Relaxed crystal structures

ZnS (P63mc), relaxed in r2SCAN:
{"group": "P6_3mc", "cell": {"a": 3.811, "c": 24.904}, "sites": [["Zn", "2a", 0, 0, 0], ["Zn", "2b", "1/3", "2/3", 0.1249], ["Zn", "2b", "1/3", "2/3", 0.3751], ["Zn", "2b", "1/3", "2/3", 0.75], ["S", "2a", 0, 0, 0.0937], ["S", "2b", "1/3", "2/3", 0.2186], ["S", "2b", "1/3", "2/3", 0.4688], ["S", "2b", "1/3", "2/3", 0.8438]]}
